Relaxed structures: amorphous Ta34Si24Al21Ti21

A learned potential made each cell by melting and quenching, and DFT then relaxed it at 0 K.

A cell of the glass, with its volume free (Al21Si24Ta33Ti21), relaxed in r2SCAN:
99
Lattice="11.7049 0 0 0 11.7049 0 0 0 11.7049" pbc="T T T"
Si 8.01 4.101 0.326
Al 3.16 1.413 0.413
Ti 5.762 8.715 0.425
Ti 0.558 2.809 0.497
Si 5.585 6.015 0.504
Al 1.109 7.497 0.619
Ti 6.49 1.632 0.707
Ta 10.709 5.284 0.715
Si 3.295 8.946 0.652
Ta 3.684 4.095 0.878
Ti 11.133 9.816 1.129
Al 1.961 10.879 1.324
Si 9.559 7.755 1.5
Ti 9.115 2.47 1.728
Si 8.909 11.617 1.708
Ti 11.423 0.838 2.095
Ta 3.811 6.789 2.121
Ta 1.463 5.273 2.243
Ta 4.505 11.423 2.185
Ti 6.37 4.424 2.448
Ta 6.932 7.393 2.498
Si 4.704 2.405 2.604
Al 8.904 5.452 2.67
Ta 6.951 10.306 2.697
Ta 1.994 2.539 2.768
Al 11.6 7.599 2.938
Si 4.868 8.937 3.066
Ta 11.031 3.56 3.163
Ta 2.312 8.938 3.213
Ti 6.771 1.289 3.513
Si 3.819 4.557 3.62
Ti 9.295 9.104 3.697
Al 2.33 0.028 3.752
Al 0.041 10.485 3.832
Al 9.435 0.825 4.049
Si 8.395 3.348 4.176
Al 1.987 6.591 4.643
Si 6.799 8.681 4.714
Al 10.666 6.005 4.761
Ta 4.875 6.797 4.782
Ta 3.518 2.114 5.033
Al 1.142 4.045 5.049
Ta 0.264 1.429 5.095
Ta 7.783 6.233 5.138
Ti 4.722 10.702 5.135
Ta 5.941 3.804 5.179
Ti 11.664 8.429 5.561
Ta 7.566 10.921 5.612
Si 5.806 1.201 5.824
Al 3.092 8.679 5.777
Ta 10.328 10.9 6.12
Ti 1.798 11.028 6.12
Ti 10.337 3.832 6.293
Ta 3.429 4.764 6.333
Si 8.854 8.655 6.349
Ta 8.214 1.772 6.395
Si 5.781 5.872 6.989
Ta 0.644 6.103 6.998
Si 3.738 0.755 7.157
Ta 6.268 8.614 7.244
Al 7.763 4.27 7.345
Ta 1.658 2.528 7.401
Ta 9.618 6.309 7.433
Si 1.489 8.764 7.643
Al 10.502 1.521 7.747
Ti 5.379 2.859 7.752
Ta 3.556 7.14 8.017
Al 10.757 8.666 8.119
Ta 3.712 10.062 8.066
Ta 6.051 11.694 8.069
Ti 0.291 11.077 8.385
Ta 8.748 10.936 8.479
Si 2.145 4.869 8.575
Si 4.459 4.935 8.903
Al 8.362 8.141 9.15
Ti 8.027 2.202 9.302
Ta 11.399 4.524 9.312
Al 2.617 0.447 9.441
Ti 6.033 6.841 9.605
Al 1.165 6.887 9.574
Al 0.376 1.927 9.686
Al 8.711 5.057 9.737
Si 6.412 9.606 9.668
Si 5.407 1.678 10.028
Ti 2.931 3.104 10.053
Si 4.21 8.617 10.084
Ta 1.628 9.375 10.283
Si 10.618 9.931 10.297
Si 7.194 0.049 10.469
Ti 5.99 4.105 10.578
Ta 10.447 7.294 10.6
Ti 3.474 6.391 10.926
Si 9.989 3.083 10.965
Ti 4.557 11.02 11.036
Ta 9.715 0.537 11.062
Al 0.579 11.702 11.213
Si 1.418 4.987 11.305
Ta 7.934 6.629 11.686
Ta 8.377 9.586 11.688

A cell of the glass, with its volume free (Al21Si24Ta35Ti21), relaxed in r2SCAN:
101
Lattice="11.7904 0 0 0 11.7904 0 0 0 11.7904" pbc="T T T"
Si 1.872 3.459 0.312
Al 8.714 4.402 0.357
Ta 1.504 0.549 0.5
Ta 9.123 7.147 0.45
Ta 0.084 7.528 0.945
Ta 2.777 7.204 1.024
Ta 11.297 2.681 1.07
Ta 8.499 10.254 1.22
Ti 4.011 4.449 1.449
Ta 5.848 6.569 1.374
Si 2.469 9.75 1.405
Al 4.085 0.152 1.615
Si 9.714 0.626 1.633
Ti 11.639 10.506 1.638
Al 6.883 3.533 1.804
Si 10.585 5.212 1.813
Ta 5.281 9.524 2.048
Ta 1.329 5.177 2.218
Si 7.629 8.125 2.389
Ti 7.078 0.648 2.456
Ta 2.408 2.302 2.529
Si 4.972 2.339 2.54
Ta 9.184 2.789 2.926
Ta 8.258 5.614 3.047
Al 10.145 8.678 3.047
Ta 11.762 1.036 3.294
Al 3.636 6.361 3.405
Si 5.753 5.001 3.489
Ta 1.338 8.131 3.557
Ti 2.464 11.202 3.589
Ti 11.568 3.636 3.929
Al 7.177 10.07 3.966
Ti 9.577 11.371 4.049
Si 3.826 8.966 4.133
Si 0.222 10.407 4.145
Ta 4.852 0.511 4.246
Ta 11.02 6.338 4.231
Ti 5.996 7.548 4.188
Ti 6.881 2.751 4.484
Ti 3.957 3.502 4.652
Si 1.801 1.949 4.888
Ti 1.815 5.037 5.003
Al 8.62 7.349 5.23
Al 7.317 0.275 5.598
Al 9.918 2.016 5.642
Ta 8.997 4.63 5.551
Ta 10.827 9.002 5.764
Ti 5.871 5.035 6.021
Ta 3.507 7.115 6.002
Ti 2.117 9.715 6.034
Ti 0.33 0.177 6.064
Si 0.928 7.247 6.068
Ti 5.251 10.13 6.072
Si 11.499 4.751 6.263
Al 3.027 0.425 6.453
Si 9.757 11.322 6.637
Al 5.26 1.891 6.685
Al 6.049 7.603 6.778
Ta 8.081 9.455 6.821
Si 3.463 4.571 7.047
Ta 1.291 2.825 7.212
Al 7.599 3.032 7.157
Ta 10.467 6.837 7.41
Ta 7.792 5.899 7.913
Si 3.953 8.793 7.898
Si 6.717 11.379 8.036
Ti 10.196 3.826 8.094
Ti 1.292 5.519 8.216
Al 11.038 1.178 8.276
Ti 1.468 8.452 8.284
Si 5.706 4.212 8.54
Ta 10.908 10.043 8.641
Si 3.328 1.769 8.671
Ti 4.433 6.423 8.692
Ti 4.305 11.127 8.696
Ta 1.487 11.662 8.884
Al 8.597 1.335 8.967
Ta 6.29 8.972 9.028
Al 8.85 8.126 9.266
Ti 5.925 1.682 9.424
Al 7.872 3.702 9.701
Ta 3.168 4.138 9.79
Si 9.523 5.731 9.866
Al 11.409 7.505 9.917
Ta 0.941 2.479 9.954
Ta 8.286 10.693 10.09
Si 2.104 6.918 10.296
Al 10.155 2.845 10.502
Ta 6.909 6.364 10.495
Ta 10.779 0.121 10.943
Ta 4.283 8.646 10.947
Ta 1.188 9.557 10.864
Si 3.279 11.123 10.915
Ta 5.719 3.809 11.212
Ta 0.028 5.098 11.165
Si 4.355 6.021 11.176
Al 3.739 1.889 11.35
Si 10.377 9.36 11.34
Al 5.983 11.214 11.546
Ti 7.996 1.633 11.712
Si 6.851 8.725 11.681

A cell of the glass, with its volume free (Al21Si24Ta33Ti21), relaxed in r2SCAN:
99
Lattice="11.7305 0 0 0 11.7305 0 0 0 11.7305" pbc="T T T"
Si 1.354 4.188 0.041
Si 9.122 3.379 0.057
Ta 7.987 6.394 0.323
Ta 5.265 8.744 0.301
Ta 10.749 8.984 0.357
Al 0.952 6.936 0.644
Ta 4.46 1.634 0.746
Si 5.269 5.984 0.747
Si 0.606 11.109 0.657
Ti 7.875 9.65 1.002
Ta 7.46 1.439 1.115
Si 1.949 1.882 1.213
Si 5.756 11.166 1.21
Ta 3.107 11.03 1.577
Ti 3.344 4.382 1.722
Ti 3.365 7.695 1.7
Al 9.967 1.822 2.248
Al 10.444 5.673 2.236
Si 9.244 7.935 2.151
Ti 0.478 3.653 2.349
Al 8.047 4.16 2.287
Si 6.805 7.579 2.359
Ti 1.033 9.261 2.451
Al 9.993 10.62 2.475
Al 5.618 3.208 2.662
Ta 0.551 0.369 3.043
Si 7.466 11.208 3.05
Ta 5.353 9.525 3.167
Ti 1.628 6.607 3.288
Ti 5.215 0.702 3.521
Ti 2.804 1.825 3.63
Ta 4.893 6.006 3.585
Ta 7.782 1.829 3.947
Si 2.419 4.362 4.105
Ta 8.432 6.416 4.083
Al 10.851 7.726 4.067
Ti 9.848 3.625 4.24
Si 3.423 8.191 4.16
Ti 8.313 9.157 4.242
Al 3.023 10.814 4.255
Si 0.483 2.586 4.611
Al 7.123 4.23 4.876
Al 10.851 10.194 5.008
Al 10.146 1.042 5.14
Ti 0.109 5.335 5.176
Al 6.162 7.836 5.308
Ti 4.619 3.689 5.351
Ta 1.254 8.626 5.426
Ta 6.314 10.846 5.477
Ta 1.072 0.231 5.792
Ta 3.086 6.222 5.84
Si 6.266 1.866 5.901
Si 9.433 5.241 6.072
Ta 4.018 0.793 6.276
Ta 2.284 3.059 6.402
Ti 3.93 9.438 6.448
Ti 9.656 7.843 6.625
Si 8.813 10.347 6.563
Ti 11.283 2.985 6.898
Al 8.538 3.057 7.083
Ta 7.133 5.777 7.171
Si 0.297 7.244 7.312
Si 1.261 5.063 7.446
Si 4.983 7.27 7.486
Ta 7.466 0.509 7.67
Al 10.346 0.492 7.833
Ti 6.989 8.929 7.763
Ta 0.402 9.964 7.781
Si 5.365 10.934 8.014
Si 1.281 1.126 8.123
Ta 6.025 3.409 8.129
Ta 3.707 5.088 8.33
Ta 10.568 5.372 8.289
Ta 2.525 7.971 8.278
Al 3.55 2.193 8.641
Al 2.9 10.838 8.591
Al 8.683 7.106 9.12
Ta 9.241 10.065 9.229
Si 10.37 3.055 9.439
Ta 1.154 3.344 9.351
Ti 4.776 8.962 9.432
Al 8.191 4.532 9.528
Ta 11.205 8.074 9.623
Ta 1.266 6.105 9.799
Ta 6.016 6.261 9.787
Ta 8.33 1.658 9.919
Al 5.646 1.669 10.08
Si 11.597 10.791 10.189
Si 7.265 8.549 10.422
Ti 6.788 11.017 10.409
Ti 2.033 0.804 10.637
Ta 3.829 3.914 10.724
Al 3.552 6.907 10.788
Si 4.192 11.044 10.908
Ta 2.096 9.307 10.961
Ti 10.755 5.276 11.106
Ti 11.388 1.969 11.619
Ta 6.533 3.856 11.602
Al 9.472 11.518 11.629

A cell of the glass, with its volume free (Al21Si24Ta35Ti21), relaxed in r2SCAN:
101
Lattice="11.8071 0 0 0 11.8071 0 0 0 11.8071" pbc="T T T"
Ta 1.124 4.112 0.09
Ta 3.862 4.219 0.118
Si 1.027 9.305 0.123
Ta 6.056 6.08 0.413
Al 4.409 1.524 0.583
Ti 8.74 7.098 0.611
Si 10.501 9.107 0.684
Si 4.515 8.288 0.828
Ta 5.718 10.825 0.786
Ta 0.074 6.884 0.886
Ta 8.489 3.525 0.984
Al 0.75 1.352 1.184
Ti 2.734 10.959 1.157
Ti 8.475 10.442 1.399
Si 5.768 3.642 1.624
Al 9.951 1.013 1.783
Si 2.148 5.579 1.821
Ta 2.102 8.218 2.246
Ti 11.443 3.703 2.276
Si 9.964 5.678 2.323
Ta 7.108 1.47 2.468
Ti 6.68 8.23 2.45
Ta 11.741 10.756 2.491
Ti 2.567 3.127 2.606
Ta 4.47 5.78 2.721
Si 4.283 9.589 2.862
Si 1.954 0.571 3.059
Ta 10.261 8.523 3.106
Si 6.745 10.779 3.229
Ti 4.509 0.356 3.267
Ta 7.28 4.72 3.33
Si 9.189 2.691 3.466
Ta 0.485 6.118 3.763
Al 5.079 2.993 4.025
Al 8.566 6.832 3.98
Ta 9.081 0.046 4.138
Ti 11.605 1.5 4.064
Si 0.732 8.695 4.379
Ti 2.497 10.505 4.537
Al 5.987 6.994 4.68
Si 0.844 3.761 4.904
Ti 10.064 4.614 4.861
Ta 3.316 7.838 4.906
Ta 8.133 9.244 4.899
Ta 2.64 1.848 5.1
Ta 5.409 9.693 5.233
Al 6.54 0.491 5.293
Ti 3.173 4.912 5.328
Al 10.768 10.245 5.481
Ti 7.657 2.849 5.571
Ta 10.608 7.401 5.72
Si 5.851 4.653 5.755
Si 4.173 0.021 5.878
Si 1.3 6.863 6.075
Al 0.579 0.392 6.383
Ta 7.919 6.17 6.497
Al 9.972 1.497 6.736
Ti 4.943 2.307 6.731
Ti 1.34 9.443 6.77
Ta 8.312 11.056 6.969
Ti 11.8 5.003 7.138
Si 9.193 3.966 7.203
Ta 5.257 6.807 7.256
Si 3.851 9.188 7.416
Ta 1.973 2.92 7.526
Al 6.643 9.029 7.584
Si 4.14 4.492 7.718
Al 9.102 8.49 7.722
Ta 2.652 0.122 8.027
Ta 5.411 11.342 8.018
Ta 2.692 6.764 8.149
Al 11.74 7.711 8.108
Ta 6.757 4.376 8.338
Ta 7.257 1.51 8.359
Ti 11.073 10.365 8.363
Ti 9.681 5.891 8.786
Ti 0.007 1.171 8.936
Si 9.444 0.384 9.098
Ti 4.358 2.243 9.345
Si 0.015 3.632 9.473
Ta 7.259 7.231 9.532
Al 2.075 8.993 9.453
Ti 9.165 3.068 9.606
Al 2.507 4.459 9.658
Al 4.822 5.86 9.809
Ta 7.871 10.22 9.804
Ta 4.95 8.717 9.931
Al 0.542 6.186 9.977
Al 10.096 8.309 10.203
Si 1.325 11.172 10.253
Si 6.103 0.407 10.386
Al 3.822 11.356 10.463
Ti 2.023 1.862 10.62
Si 7.986 5.074 10.68
Al 6.49 3.011 10.888
Ta 10.79 11.331 11.244
Ta 2.786 6.884 11.347
Ta 8.343 0.888 11.435
Ta 10.409 5.008 11.425
Al 10.807 2.343 11.494
Si 6.9 8.68 11.721

A cell of the glass, with its volume free (Al21Si24Ta33Ti21), relaxed in r2SCAN:
99
Lattice="11.6997 0 0 0 11.6997 0 0 0 11.6997" pbc="T T T"
Ta 2.318 0.327 0.025
Ti 9.007 8.225 0.014
Al 4.422 6.235 0.089
Al 2.096 3.131 0.236
Ti 1.342 5.744 0.741
Al 11.586 8.211 0.738
Ta 9.587 5.762 0.838
Ti 6.045 8.27 0.76
Al 11.361 0.488 0.897
Al 4.765 3.745 1.105
Al 2.944 8.196 1.084
Ti 11.135 2.995 1.586
Ta 4.242 10.599 1.565
Ti 5.776 1.179 1.68
Ti 7.63 3.429 1.719
Ta 9.445 10.362 1.846
Si 9.105 1.335 2.09
Ta 1.006 10.255 2.177
Ta 6.334 5.883 2.331
Si 6.755 10.521 2.446
Si 7.902 8.146 2.488
Ti 2.79 1.641 2.649
Al 3.559 5.904 2.649
Si 1.888 4.058 2.67
Al 1.309 7.565 2.941
Al 11.28 5.158 3.026
Ta 10.353 7.718 3.134
Si 0.061 0.879 3.268
Al 8.771 5.48 3.285
Ta 5.429 8.419 3.643
Si 3.06 9.417 3.572
Ta 4.964 3.171 3.758
Al 9.559 3.048 3.936
Ta 7.524 1.215 4.11
Si 10.875 10.241 4.195
Ta 5.079 11.591 4.207
Al 2.129 11.484 4.386
Ti 8.323 9.985 4.525
Si 5.164 5.729 4.576
Ta 0.472 3.029 4.67
Ti 7.251 4.211 4.883
Ta 7.606 7.214 4.903
Al 3.118 7.28 4.963
Ti 0.608 6.321 5.13
Ti 2.794 4.388 5.199
Ti 1.002 8.959 5.349
Al 10.014 0.628 5.389
Si 10.11 8.091 5.668
Si 5.937 2.06 5.932
Ta 9.704 5.412 5.918
Si 6.256 9.611 5.939
Ta 3.232 1.642 6.017
Ta 3.567 9.782 6.112
Si 10.283 2.933 6.433
Ti 5.324 7.349 6.545
Ta 7.634 0.072 6.815
Al 1.316 11.236 6.777
Si 4.986 0.02 6.882
Ta 5.178 4.398 6.912
Si 0.621 4.613 6.881
Si 7.348 5.848 7.192
Ta 10.467 10.195 7.227
Ta 7.899 3.157 7.373
Ti 8.144 8.39 7.4
Ta 0.782 2.124 7.5
Ta 2.664 6.293 7.479
Si 2.962 3.622 7.735
Ta 11.377 6.931 7.698
Al 3.841 8.523 8.324
Ti 9.916 1.212 8.408
Ti 5.125 1.942 8.524
Ta 1.183 9.082 8.473
Ti 10.491 4.177 8.62
Ta 5.985 10.224 8.661
Ta 3.261 11.232 8.798
Si 7.49 1.209 9.224
Si 6.522 4.313 9.229
Ti 5.483 6.682 9.191
Si 8.618 10.703 9.152
Al 0.591 11.598 9.197
Si 10.033 8.534 9.254
Ta 8.663 6.189 9.386
Ta 1.332 4.591 9.457
Al 2.584 2.055 9.639
Ti 4.033 4.376 9.956
Si 7.119 8.343 10.042
Ta 2.433 7.12 10.17
Al 11.32 6.675 10.391
Ta 11.585 2.036 10.477
Ta 8.789 3.453 10.462
Ta 4.283 9.336 10.734
Si 4.978 0.21 10.866
Ti 10.696 10.394 10.878
Si 1.603 9.659 11.003
Al 6.251 2.456 11.062
Si 11.143 4.36 11.191
Ti 8.995 0.896 11.335
Al 6.968 5.463 11.461
Ta 7.172 10.537 11.488

A cell of the glass, with its volume free (Al21Si24Ta35Ti21), relaxed in r2SCAN:
101
Lattice="11.7915 0 0 0 11.7915 0 0 0 11.7915" pbc="T T T"
Ti 7.072 9.363 0.031
Ta 4.644 4.991 0.091
Ti 1.176 8.137 0.33
Ta 7.5 6.406 0.627
Ta 1.838 5.036 0.743
Ta 3.922 9.58 0.663
Ti 7.064 3.403 0.771
Ti 11.066 0.616 1.016
Al 11.161 3.915 1.295
Si 1.512 10.642 1.331
Ta 3.463 0.463 1.446
Si 1.451 2.419 1.439
Al 3.434 7.08 1.507
Ta 10.598 6.509 1.618
Si 8.65 8.361 1.773
Si 8.853 4.589 1.868
Ta 11.157 9.373 1.96
Ta 4.032 3.113 2.133
Al 8.335 10.961 2.131
Ti 6.14 1.035 2.177
Ta 8.881 1.97 2.403
Si 5.916 5.219 2.49
Ti 5.862 7.786 2.493
Si 1.255 6.973 2.642
Al 5.31 10.342 3.028
Si 11.433 2.221 3.166
Ta 2.631 9.237 3.231
Ta 1.083 4.489 3.562
Ta 8.215 6.475 3.567
Ta 1.277 0.201 3.724
Ta 10.337 0.028 3.874
Ta 7.013 3.383 3.882
Ta 3.721 5.405 3.933
Ti 10.114 4.261 4.01
Ta 9.406 9.127 4.103
Al 10.947 6.933 4.204
Si 0.078 9.705 4.366
Si 2.949 2.608 4.58
Ti 7.686 0.005 4.652
Ti 3.813 11.657 4.808
Si 5.645 1.517 4.916
Al 6.888 8.946 4.888
Ti 6.071 6.33 5.165
Al 1.914 7.047 5.236
Al 9.291 2.109 5.464
Ta 0.261 2.528 5.65
Ta 4.296 8.847 5.565
Si 8.163 4.741 5.678
Al 11.622 5.326 5.995
Ta 1.745 9.742 6.14
Si 4.993 4.165 6.156
Si 1.849 0.562 6.304
Ta 8.776 7.098 6.43
Ta 2.395 4.271 6.545
Ta 11.142 11.484 6.493
Ta 11.164 8.39 6.56
Al 8.612 9.958 6.578
Ti 6.958 2.671 6.819
Ti 6.046 11.314 6.861
Ti 4.077 1.761 6.955
Ta 4.113 6.409 7.22
Al 6.386 8.265 7.408
Si 3.681 10.917 7.351
Al 8.593 0.53 7.673
Ti 9.677 4.664 7.795
Ta 6.937 5.404 7.879
Ta 1.296 6.553 7.862
Al 10.611 2.163 7.959
Si 0.364 4.15 8.215
Al 2.972 8.648 8.166
Ta 1.79 1.997 8.604
Al 1.145 11.113 8.602
Si 6.141 1.282 8.813
Si 10.16 7.018 8.806
Ti 4.841 3.594 8.883
Ta 9.816 9.671 8.991
Ta 0.46 8.565 9.274
Ti 7.291 10.734 9.436
Ti 8.195 2.732 9.494
Si 5.142 6.293 9.545
Al 2.434 4.703 9.573
Ta 3.869 0.261 9.718
Al 7.675 7.627 9.696
Ta 5.068 9.223 9.699
Ti 10.5 0.553 9.943
Si 6.785 4.712 10.381
Ti 2.987 7.208 10.423
Si 2.472 9.764 10.389
Ti 0.14 5.955 10.452
Ta 0.094 3.071 10.641
Ta 9.307 5.173 10.768
Al 1.428 0.649 11.029
Al 2.973 2.738 11.128
Al 11.693 10.261 11.148
Ti 9.954 8 11.245
Al 5.354 2.019 11.345
Si 9.384 10.543 11.536
Si 9.563 2.551 11.62
Si 5.546 11.341 11.604
Ta 7.853 0.729 11.656
Si 5.324 7.554 11.671
